Relaxed structures from a DFT study of an O vacancy near the interface of amorphous HfO2 on amorphous InGaZnO4

They can include metastable forms and reference structures, such as a clean host or a free molecule. Learned potentials proposed many of the starting structures, and made any amorphous part.

A reaction's end (Ga20H2Hf40In20O159Zn20), relaxed in r2SCAN:
261
Lattice="11 0 0 0 11 0 0 0 26.3517" pbc="T T T"
O 7.899 1.086 0.071
O 6.048 8.432 0.073
In 1.705 9.355 0.236
O 4.386 5.697 0.403
O 5.181 0.127 0.48
O 3.427 8.301 0.624
Ga 0.856 4.327 0.715
In 9.583 2.118 0.937
O 10.384 5.591 0.87
Zn 5.224 2.056 1.005
O 0.216 7.966 1.136
Zn 6.985 7.491 1.515
O 7.642 9.795 1.518
O 7.167 5.415 1.675
In 4.858 9.585 1.801
In 1.898 1.05 1.946
In 9.698 9.538 1.877
O 0.748 10.299 1.886
O 0.724 2.824 1.988
O 1.849 5.356 1.981
Zn 7.259 0.607 2.081
In 3.608 6.642 2.085
O 3.656 2.207 2.239
Ga 8.99 5.492 2.202
O 8.771 7.434 2.279
O 6.585 2.428 2.397
Ga 0.665 6.772 2.484
O 9.222 3.657 2.638
O 9.222 0.879 2.721
O 5.338 7.734 2.683
O 3.219 10.457 2.837
Zn 3.012 3.843 2.949
Zn 6.196 4.216 2.93
O 2.018 7.812 3.145
O 5.86 10.854 3.411
O 4.558 5.037 3.544
O 10.462 5.92 3.617
Ga 1.671 9.606 3.616
Zn 4.263 0.947 3.721
In 0.11 3.846 3.796
Zn 8.143 2.462 3.87
O 10.285 9.269 3.942
O 1.216 0.582 4.138
O 7.691 5.878 4.504
In 9.108 7.555 4.493
In 10.172 0.346 4.637
O 2.011 4.091 4.59
In 5.801 6.991 4.563
O 7.197 8.55 4.848
Ga 6.792 10.31 4.881
O 6.762 3.238 5.08
O 10.201 2.629 5.193
O 3.76 7.011 5.155
O 8.144 0.578 5.322
O 3.721 1.699 5.394
O 2.083 9.428 5.498
In 3.6 4.957 5.618
Ga 7.242 4.789 5.939
In 2.025 0.593 6.132
Zn 5.383 2.099 6.11
O 5.653 5.667 6.359
O 10.029 7.408 6.387
Ga 3.148 8.179 6.398
O 5.926 10.911 6.404
O 10.894 10.71 6.549
H 8.028 8.697 6.838
Zn 0.41 8.775 6.763
Ga 10.631 3.047 6.946
H 8.46 9.265 7.044
Ga 7.706 0.953 7.141
O 0.105 4.744 7.447
O 8.338 4.902 7.416
O 1.85 7.475 7.499
Ga 4.819 9.847 7.506
O 0.989 1.907 7.622
O 3.25 4.485 7.592
Ga 9.795 6.065 7.574
O 6.426 2.216 7.708
Zn 5.406 7.165 7.672
O 9.178 2.195 7.754
O 3.141 10.718 7.75
Zn 1.738 5.634 8.149
O 8.381 10.821 8.428
In 10.408 0.44 8.509
O 7.079 7.327 8.641
In 7.775 3.458 8.928
O 0.558 9.563 8.869
O 5.658 10.35 9.074
Zn 2.023 2.286 9.176
O 4.461 6.461 9.212
Ga 4.203 4.533 9.25
O 10.222 6.685 9.314
In 7.505 9.197 9.318
Ga 2.344 10.005 9.284
Zn 5.458 1.333 9.415
O 3.928 2.673 9.549
O 6.069 4.49 9.98
O 3.587 8.896 10.037
O 2.388 5.383 10.124
Ga 10.869 8.337 10.08
O 2.14 0.48 10.305
O 7.109 1.981 10.287
O 10.103 1.017 10.476
In 6.292 6.589 10.514
Ga 3.118 7.13 10.541
O 9.006 3.97 10.57
O 9.248 9.032 10.618
Ga 9.611 5.692 10.773
O 1.337 2.761 10.958
O 1.352 7.875 11.076
O 6.453 8.747 11.135
Ga 4.886 9.831 11.105
In 8.278 0.645 11.313
O 5.051 0.656 11.321
Zn 0.659 0.626 11.601
In 3.394 1.84 11.578
O 8.15 6.434 11.591
Zn 6.718 3.32 11.709
Ga 1.696 4.409 11.656
O 10.98 5.21 11.9
O 4.523 6.727 11.852
O 3.49 3.908 12.152
In 9.85 3.204 12.412
In 8.552 8.435 12.557
O 0.28 9.949 12.562
O 4.202 9.395 12.789
O 7.917 2.155 12.873
Ga 4.454 5.227 12.882
Ga 1.039 8.32 12.961
O 8.07 10.504 13.001
O 6.176 4.521 13.134
O 10.769 1.564 13.231
O 2.63 1.008 13.324
O 1.999 6.69 13.439
O 10.37 7.479 13.357
Zn 5.508 8.242 13.473
O 1.178 3.921 13.589
Zn 7.755 5.769 13.688
O 7.2 7.599 13.851
Zn 10.249 10.713 13.934
O 9.38 4.584 13.968
Hf 0.206 5.718 14.116
Zn 3.266 10.317 14.153
Hf 1.427 2.126 14.464
Hf 7.419 0.969 14.604
O 4.253 5.521 14.709
O 1.835 8.853 14.738
O 5.651 2.257 15.056
Hf 2.978 7.137 15.259
O 4.702 8.213 15.317
Hf 5.661 4.235 15.39
O 8.96 10.874 15.377
O 0.67 0.317 15.518
O 8.429 2.352 15.703
O 7.339 5.192 15.662
O 6.088 10.833 15.711
O 2.884 2.621 15.842
O 1.64 5.656 15.821
O 0.093 2.795 15.933
O 10.187 6.011 15.9
O 3.35 10.731 16.056
Hf 9.183 4.261 16.183
Hf 4.524 1.263 16.514
Hf 9.998 1.153 16.556
Hf 1.304 9.739 16.708
Hf 5.834 9.043 16.759
O 7.512 8.052 16.916
O 2.397 7.854 17.133
O 10.797 8.262 17.119
O 5.376 4.281 17.326
Hf 0.592 6.413 17.431
Hf 1.764 3.356 17.472
O 10.884 4.345 17.644
O 10.476 10.606 17.816
O 5.087 7.41 17.903
O 5.855 1.476 18.029
O 8.304 4.617 17.951
Hf 6.745 6.112 18.129
Hf 9.037 8.76 18.125
O 9.331 1.988 18.283
O 3.469 2.279 18.257
O 2.247 10.271 18.347
O 2.112 5.147 18.546
O 5.101 9.929 18.511
O 7.956 10.409 18.551
O 1.025 1.993 18.664
Hf 3.545 8.505 18.998
Hf 5.217 3.221 19.14
O 8.117 7.186 19.183
Hf 9.827 3.786 19.293
O 10.591 6.133 19.31
Hf 9.669 0.433 19.629
Hf 6.311 0.257 19.734
Hf 2.554 0.851 19.674
O 5.839 5.299 19.684
O 1.667 7.778 19.684
O 9.976 8.928 19.967
O 6.841 2.515 20.161
O 4.559 1.281 20.366
Hf 1.387 5.769 20.362
O 8.636 4.788 20.53
O 0.508 0.173 20.606
O 4.269 7.605 20.644
O 2.994 9.935 20.609
O 9.694 2.212 20.745
O 0.423 4.042 20.726
O 4.156 3.838 20.772
O 8.11 0.178 20.914
Hf 9.261 6.701 20.893
Hf 0.795 9.127 21.026
O 2.266 1.999 21.384
O 5.986 9.93 21.434
Hf 4.681 5.727 21.565
Hf 7.542 3.549 21.729
O 0.161 7.027 21.744
O 7.906 7.832 21.846
Hf 0.375 2.247 21.87
O 2.554 5.942 21.974
Hf 4.181 9.242 22.238
Hf 4.127 2.342 22.305
O 6.516 5.215 22.269
Hf 7.902 9.781 22.379
O 2.076 8.696 22.597
O 10.07 9.553 22.562
O 4.038 0.245 22.834
O 6.168 2.436 22.881
O 8.957 5.64 22.858
O 5.083 7.402 23.077
O 8.743 2.878 23.227
O 4.152 4.294 23.191
Hf 1.529 6.966 23.434
O 0.606 0.815 23.453
O 0.417 3.399 23.524
Hf 7.262 6.73 23.553
O 8.517 0.123 24.017
O 7.26 8.777 24.103
O 3.26 2.136 24.293
Hf 9.693 4.421 24.33
Hf 10.402 10.41 24.363
O 3.97 9.289 24.485
O 6.126 0.325 24.58
Hf 7.336 2.002 24.561
O 0.1 6.021 24.593
O 2.952 6.343 24.689
Hf 4.131 0.26 24.864
O 5.897 5.86 24.864
O 0.616 8.633 24.884
Hf 1.197 2.055 25.004
Hf 3.976 4.343 25.152
O 8.49 6.398 25.257
Hf 4.584 7.436 25.26
O 8.197 3.655 25.538
O 5.546 3.084 25.739
Hf 7.292 10.038 25.777
O 10.813 0.776 25.934
O 10.715 3.317 25.926
Hf 10.165 7.273 25.864
O 9.311 9.256 25.904
O 2.237 3.692 26.003
O 2.395 0.406 26.13
Zn 6.793 4.81 26.236

A reaction's end (Ga20H2Hf40In20O159Zn20), relaxed in r2SCAN:
261
Lattice="11 0 0 0 11 0 0 0 26.3517" pbc="T T T"
O 7.9 1.081 0.054
O 6.023 8.466 0.138
In 1.696 9.377 0.253
O 4.392 5.708 0.423
O 5.144 0.17 0.464
Ga 0.84 4.375 0.712
O 3.402 8.306 0.671
O 10.341 5.614 0.833
In 9.546 2.178 0.906
Zn 5.16 2.097 1.006
O 0.216 7.965 1.193
O 7.666 9.826 1.524
Zn 6.939 7.582 1.64
O 7.134 5.507 1.715
In 4.799 9.649 1.81
In 1.86 1.101 1.931
In 9.689 9.523 1.927
O 0.718 10.33 1.891
Zn 7.233 0.675 2.005
O 0.694 2.875 1.978
O 1.811 5.429 1.97
In 3.623 6.632 2.124
O 3.616 2.257 2.246
O 6.63 2.565 2.215
Ga 8.977 5.555 2.15
O 8.743 7.468 2.363
O 9.207 3.733 2.594
Ga 0.675 6.823 2.591
O 9.174 0.974 2.768
O 5.256 7.814 2.8
O 3.176 10.546 2.831
Zn 2.919 3.887 2.933
Zn 6.122 4.264 2.931
O 5.835 0.016 3.287
O 2.036 7.824 3.3
O 4.474 5.011 3.553
Ga 1.627 9.681 3.617
O 10.408 5.966 3.662
Zn 4.199 1.032 3.781
Zn 8.123 2.501 3.751
In 0.01 3.844 3.801
O 10.351 9.284 3.986
O 1.177 0.69 4.135
O 1.88 4.148 4.557
In 9.063 7.568 4.568
O 7.27 8.692 4.637
In 10.147 0.379 4.673
In 5.756 7.186 4.721
O 7.426 5.907 4.761
Ga 6.722 10.386 4.768
O 6.724 3.116 4.948
O 10.068 2.678 5.225
O 8.108 0.482 5.397
O 3.679 2.057 5.417
O 2.277 9.585 5.392
O 3.844 6.709 5.474
In 3.551 4.564 5.695
O 5.384 10.865 5.936
Ga 7.082 4.565 5.993
In 2.013 0.69 6.127
Zn 5.47 1.95 6.072
Ga 2.779 8.001 6.124
O 9.623 7.578 6.587
H 6.114 7.814 6.551
O 10.982 10.774 6.567
O 5.446 4.774 6.928
Ga 10.545 3.19 6.954
Zn 0.084 8.847 6.954
Ga 7.979 0.856 7.209
H 4.096 8.552 7.166
O 1.519 7.496 7.299
O 8.253 4.709 7.39
Ga 4.66 10.027 7.392
O 0.971 2.051 7.537
O 10.828 4.898 7.527
O 6.576 1.977 7.641
Zn 5.81 6.724 7.64
O 2.915 4.475 7.706
Ga 9.36 6.204 7.779
O 3.066 10.884 7.84
O 9.274 2.129 7.856
Zn 1.461 5.766 8.221
O 8.686 10.542 8.25
In 10.606 0.544 8.619
O 7.547 7.016 8.691
O 5.908 10.28 8.674
Zn 2.196 2.897 8.76
Ga 4.585 4.446 8.804
O 0.525 9.554 8.902
In 7.832 3.332 8.973
O 4.638 6.359 9.13
In 7.599 9.057 9.165
Zn 5.539 1.205 9.287
O 4.122 2.662 9.274
Ga 2.322 9.991 9.32
O 10.27 6.729 9.429
O 3.651 8.849 9.902
O 6.225 4.409 9.952
O 2.171 5.671 10.102
Ga 10.855 8.388 10.196
O 7.14 1.824 10.305
O 1.974 0.33 10.444
Ga 3.211 7.117 10.491
O 10.071 1.052 10.583
O 1.475 2.884 10.579
O 9.025 3.945 10.595
In 6.388 6.494 10.559
O 9.201 9.093 10.687
Ga 9.663 5.659 10.828
O 6.426 8.678 10.915
O 4.885 0.52 11.024
O 1.411 8.099 11.144
Ga 4.876 9.708 11.104
In 3.274 1.815 11.288
In 8.274 0.468 11.373
Ga 1.748 4.443 11.49
Zn 0.57 0.417 11.698
Zn 6.733 3.209 11.7
O 8.214 6.41 11.665
O 4.573 6.691 11.801
O 0.018 5.095 11.919
O 3.53 3.897 11.951
In 9.85 3.094 12.375
In 8.691 8.428 12.666
O 0.008 9.809 12.667
Ga 4.462 5.162 12.807
O 4.297 9.354 12.813
O 7.947 2.068 12.888
Ga 1.045 8.278 13.006
O 6.187 4.461 13.082
O 7.899 10.421 13.091
O 2.72 1.018 13.218
O 10.869 1.53 13.241
O 2.036 6.649 13.444
O 10.425 7.336 13.354
O 1.34 3.865 13.52
Zn 5.609 8.251 13.55
Zn 7.8 5.703 13.629
O 7.273 7.558 13.862
O 9.446 4.493 13.955
Hf 0.291 5.594 14.091
Zn 3.315 10.341 14.115
Zn 10.351 10.733 14.124
Hf 1.56 2.119 14.418
O 4.28 5.494 14.639
Hf 7.465 0.933 14.652
O 1.882 8.849 14.701
O 5.722 2.237 15.084
Hf 3.012 7.096 15.238
O 4.737 8.172 15.344
Hf 5.671 4.218 15.374
O 0.739 0.298 15.536
O 9.011 10.88 15.466
O 7.369 5.143 15.578
O 8.525 2.341 15.721
O 2.99 2.626 15.823
O 1.707 5.587 15.836
O 6.12 10.812 15.75
O 0.219 2.797 15.901
O 10.25 5.981 15.862
O 3.392 10.721 16.029
Hf 9.19 4.269 16.151
Hf 4.565 1.248 16.524
Hf 10.094 1.198 16.609
Hf 1.338 9.706 16.713
Hf 5.845 9.033 16.79
O 7.525 8.046 16.933
O 2.407 7.834 17.11
O 10.811 8.251 17.111
O 5.417 4.311 17.321
Hf 1.797 3.361 17.429
Hf 0.604 6.389 17.407
O 10.887 4.321 17.637
O 10.493 10.599 17.842
O 8.309 4.652 17.926
O 5.092 7.416 17.938
O 5.88 1.486 18.046
Hf 9.058 8.771 18.132
Hf 6.753 6.121 18.167
O 9.343 1.993 18.311
O 3.49 2.293 18.258
O 2.282 10.259 18.336
O 2.115 5.147 18.542
O 5.108 9.94 18.528
O 1.046 1.944 18.564
O 7.965 10.406 18.58
Hf 3.553 8.505 19.014
Hf 5.229 3.232 19.143
O 8.122 7.207 19.205
Hf 9.82 3.809 19.29
O 10.597 6.136 19.297
Hf 9.664 0.436 19.649
Hf 2.558 0.857 19.66
O 5.841 5.311 19.708
O 1.68 7.787 19.69
Hf 6.316 0.266 19.752
O 9.989 8.92 19.979
O 6.848 2.53 20.172
O 4.562 1.287 20.368
Hf 1.391 5.775 20.351
O 8.624 4.811 20.519
O 0.511 0.185 20.599
O 2.991 9.944 20.616
O 0.429 4.04 20.697
O 4.273 7.618 20.666
O 9.684 2.231 20.768
O 4.162 3.846 20.774
O 8.111 0.187 20.938
Hf 9.27 6.72 20.899
Hf 0.803 9.137 21.035
O 2.264 2.012 21.361
O 5.987 9.938 21.453
Hf 4.68 5.733 21.581
Hf 7.555 3.564 21.743
O 0.171 7.033 21.744
Hf 0.378 2.264 21.872
O 7.92 7.846 21.868
O 2.553 5.941 21.972
Hf 4.122 2.35 22.302
O 6.515 5.221 22.288
Hf 4.182 9.251 22.253
Hf 7.897 9.795 22.404
O 2.08 8.703 22.609
O 10.079 9.564 22.573
O 4.03 0.256 22.837
O 8.96 5.635 22.845
O 6.157 2.447 22.872
O 5.078 7.409 23.095
O 4.148 4.309 23.195
O 8.709 2.906 23.281
Hf 1.542 6.966 23.433
O 0.603 0.834 23.453
O 0.403 3.423 23.515
Hf 7.265 6.736 23.559
O 8.512 0.113 24.026
O 7.233 8.774 24.126
O 3.245 2.155 24.291
Hf 9.673 4.457 24.361
Hf 10.4 10.43 24.373
O 3.969 9.301 24.508
O 6.122 0.332 24.577
Hf 7.287 2.039 24.588
O 0.114 6.039 24.595
O 2.966 6.358 24.701
Hf 4.121 0.278 24.87
O 5.912 5.884 24.893
O 0.626 8.652 24.908
Hf 1.185 2.086 25
Hf 3.966 4.366 25.153
O 8.524 6.402 25.23
Hf 4.595 7.454 25.288
O 8.194 3.669 25.61
O 5.537 3.095 25.707
Hf 7.296 10.043 25.781
O 10.794 0.817 25.934
O 10.721 3.354 25.915
Hf 10.185 7.298 25.87
O 9.312 9.255 25.907
O 2.233 3.719 26.015
O 2.373 0.424 26.128
Zn 6.771 4.827 26.293

A reaction's end (Ga20H2Hf40In20O159Zn20), relaxed in r2SCAN:
261
Lattice="11 0 0 0 11 0 0 0 26.3517" pbc="T T T"
O 7.824 1.025 0.05
O 6.032 8.385 0.093
In 1.766 9.327 0.222
O 4.486 5.613 0.369
O 5.146 0.079 0.457
Ga 0.92 4.381 0.746
O 3.421 8.194 0.735
In 9.418 2.23 0.863
Zn 5.251 2.024 0.999
O 10.43 5.634 0.96
O 0.31 7.987 1.154
O 7.58 9.771 1.534
Zn 7.022 7.55 1.589
O 7.192 5.448 1.72
In 4.82 9.557 1.813
In 9.669 9.646 1.842
O 0.723 10.345 1.816
In 1.875 1.087 1.884
O 1.921 5.49 1.957
Zn 7.258 0.602 2.085
O 0.92 2.979 2.085
In 3.793 6.475 2.109
O 3.677 2.159 2.196
O 6.677 2.461 2.304
Ga 9 5.52 2.272
O 8.837 7.485 2.284
Ga 0.646 6.763 2.487
O 9.252 0.869 2.608
O 9.249 3.663 2.659
O 5.376 7.733 2.767
O 3.14 10.423 2.825
Zn 2.915 3.738 2.975
Zn 6.225 4.209 2.966
O 5.824 10.908 3.375
O 4.511 4.874 3.465
O 1.758 7.828 3.52
Ga 1.433 9.761 3.581
Zn 4.189 0.938 3.701
O 10.447 5.939 3.674
Zn 8.116 2.497 3.886
In 0.106 3.875 3.864
O 10.29 9.393 3.909
O 1.178 0.72 4.095
O 7.688 5.994 4.532
In 9.13 7.65 4.507
H 4.268 9.542 4.529
In 10.141 0.462 4.628
O 2.001 4.193 4.628
In 5.865 7.2 4.746
O 7.298 8.712 4.896
Ga 6.78 10.431 4.857
O 6.69 3.335 5.015
O 3.814 6.887 5.043
O 8.104 0.746 5.223
O 10.141 2.673 5.219
H 4.439 9.31 5.217
O 3.695 1.749 5.364
Ga 2.286 7.724 5.382
O 1.897 9.516 5.428
In 3.749 4.847 5.591
Ga 7.237 4.844 5.927
In 2.031 0.599 6.135
Zn 5.358 2.088 6.126
O 5.951 0.005 6.407
O 5.665 5.71 6.385
O 9.778 7.583 6.498
O 10.892 10.803 6.519
Zn 0.274 8.859 6.829
Ga 10.579 3.053 6.982
O 1.558 7.243 6.982
Ga 7.679 0.94 7.118
O 0.027 4.761 7.43
O 8.347 4.87 7.389
Ga 4.935 9.754 7.519
O 0.984 1.938 7.61
O 3.279 4.457 7.562
Ga 9.739 6.123 7.577
O 6.437 2.257 7.69
Zn 5.418 7.323 7.669
O 3.234 10.654 7.667
O 9.153 2.149 7.788
Zn 1.731 5.583 7.996
O 8.453 10.582 8.085
In 10.378 0.409 8.479
O 7.179 7.25 8.659
O 0.623 9.501 8.803
In 7.77 3.473 8.924
O 5.732 10.414 9.111
Zn 2.018 2.307 9.156
Ga 4.203 4.554 9.229
O 4.492 6.474 9.191
Ga 2.413 10.026 9.207
O 10.256 6.686 9.316
In 7.548 9.162 9.251
Zn 5.455 1.364 9.411
O 3.922 2.686 9.543
O 6.067 4.469 10.003
O 3.617 8.91 10.02
O 2.386 5.399 10.055
Ga 10.901 8.336 10.076
O 2.128 0.482 10.245
O 7.142 1.958 10.262
O 10.073 0.929 10.441
In 6.317 6.58 10.491
Ga 3.155 7.136 10.519
O 9.039 3.959 10.553
O 9.278 9.038 10.595
Ga 9.627 5.689 10.756
O 1.319 2.76 10.942
O 1.383 7.875 11.073
O 6.499 8.751 11.11
Ga 4.942 9.861 11.07
In 8.26 0.631 11.344
O 5.056 0.696 11.341
Zn 0.652 0.603 11.564
In 3.374 1.845 11.562
Ga 1.692 4.424 11.602
O 8.167 6.409 11.598
Zn 6.698 3.294 11.698
O 4.541 6.727 11.845
O 10.994 5.218 11.894
O 3.468 3.928 12.127
In 9.852 3.211 12.412
In 8.55 8.418 12.524
O 0.297 9.947 12.564
O 4.242 9.418 12.76
O 7.907 2.15 12.877
Ga 4.453 5.224 12.871
Ga 1.048 8.314 12.953
O 8.091 10.488 13.026
O 6.168 4.501 13.136
O 10.759 1.549 13.201
O 2.619 1.003 13.308
O 10.379 7.476 13.349
O 2.008 6.683 13.442
Zn 5.515 8.235 13.446
O 1.162 3.908 13.584
Zn 7.754 5.762 13.674
O 7.204 7.592 13.838
Zn 10.236 10.703 13.924
O 9.381 4.581 13.968
Hf 0.215 5.712 14.11
Zn 3.279 10.313 14.125
Hf 1.413 2.116 14.449
Hf 7.42 0.964 14.618
O 4.252 5.509 14.703
O 1.847 8.847 14.735
O 5.65 2.249 15.059
Hf 2.985 7.125 15.257
O 4.708 8.202 15.301
Hf 5.666 4.23 15.38
O 8.964 10.873 15.392
O 0.662 0.308 15.522
O 8.427 2.348 15.717
O 7.341 5.19 15.664
O 6.089 10.826 15.719
O 2.871 2.604 15.834
O 1.645 5.645 15.825
O 0.086 2.788 15.93
O 10.194 6.007 15.899
O 3.354 10.718 16.039
Hf 9.185 4.26 16.181
Hf 4.515 1.256 16.507
Hf 10 1.147 16.571
Hf 5.828 9.033 16.75
Hf 1.311 9.729 16.695
O 7.514 8.058 16.919
O 2.401 7.846 17.133
O 10.802 8.258 17.126
O 5.377 4.27 17.32
Hf 0.595 6.405 17.431
Hf 1.759 3.348 17.462
O 10.882 4.338 17.644
O 10.466 10.6 17.838
O 5.083 7.397 17.897
O 5.841 1.459 18.03
O 8.308 4.617 17.956
Hf 6.745 6.104 18.126
Hf 9.039 8.758 18.13
O 9.332 1.992 18.304
O 3.462 2.271 18.253
O 2.254 10.262 18.337
O 2.111 5.136 18.547
O 5.101 9.91 18.516
O 7.96 10.407 18.573
O 1.02 1.978 18.653
Hf 3.542 8.491 18.994
Hf 5.211 3.21 19.128
O 8.117 7.176 19.179
Hf 9.824 3.8 19.301
O 10.594 6.111 19.318
Hf 9.651 0.443 19.639
Hf 6.298 0.242 19.737
Hf 2.54 0.839 19.665
O 5.838 5.289 19.681
O 1.665 7.765 19.688
O 9.977 8.875 19.984
O 6.832 2.497 20.152
O 4.543 1.261 20.367
Hf 1.394 5.759 20.367
O 0.489 0.165 20.608
O 8.637 4.792 20.552
O 4.267 7.592 20.648
O 2.975 9.915 20.611
O 0.431 4.028 20.728
O 9.663 2.224 20.783
O 4.151 3.827 20.762
O 8.099 0.171 20.929
Hf 9.269 6.715 20.893
Hf 0.792 9.114 21.036
O 2.253 1.987 21.379
O 5.971 9.921 21.447
Hf 4.691 5.709 21.56
Hf 7.539 3.526 21.722
O 0.172 7.015 21.757
O 7.896 7.831 21.845
Hf 0.368 2.247 21.876
O 2.558 5.926 21.985
Hf 4.166 9.218 22.238
Hf 4.115 2.32 22.288
O 6.532 5.206 22.263
Hf 7.891 9.779 22.392
O 2.074 8.677 22.612
O 10.064 9.553 22.578
O 4 0.21 22.837
O 6.149 2.398 22.853
O 8.992 5.667 22.881
O 5.074 7.397 23.094
O 4.165 4.276 23.172
O 8.671 2.937 23.303
Hf 1.534 6.944 23.448
O 0.598 0.82 23.459
O 0.371 3.402 23.539
Hf 7.296 6.715 23.553
O 8.5 0.112 24.016
O 7.282 8.742 24.126
O 3.252 2.138 24.285
Hf 9.676 4.449 24.39
Hf 10.387 10.427 24.376
O 6.098 0.281 24.546
Hf 7.268 1.992 24.579
O 0.114 6.029 24.648
O 3.922 9.256 24.552
O 2.962 6.306 24.709
O 5.945 5.83 24.838
Hf 4.103 0.244 24.858
O 0.605 8.643 24.904
Hf 1.164 2.084 25.011
Hf 3.996 4.288 25.128
O 8.533 6.326 25.293
Hf 4.603 7.388 25.26
O 5.571 3.017 25.688
O 8.235 3.584 25.686
Hf 7.245 10.015 25.783
O 10.743 0.856 25.916
Hf 10.185 7.29 25.922
O 9.303 9.261 25.947
O 10.754 3.383 25.986
O 2.263 3.682 26.012
O 2.353 0.401 26.107
Zn 6.822 4.845 26.274
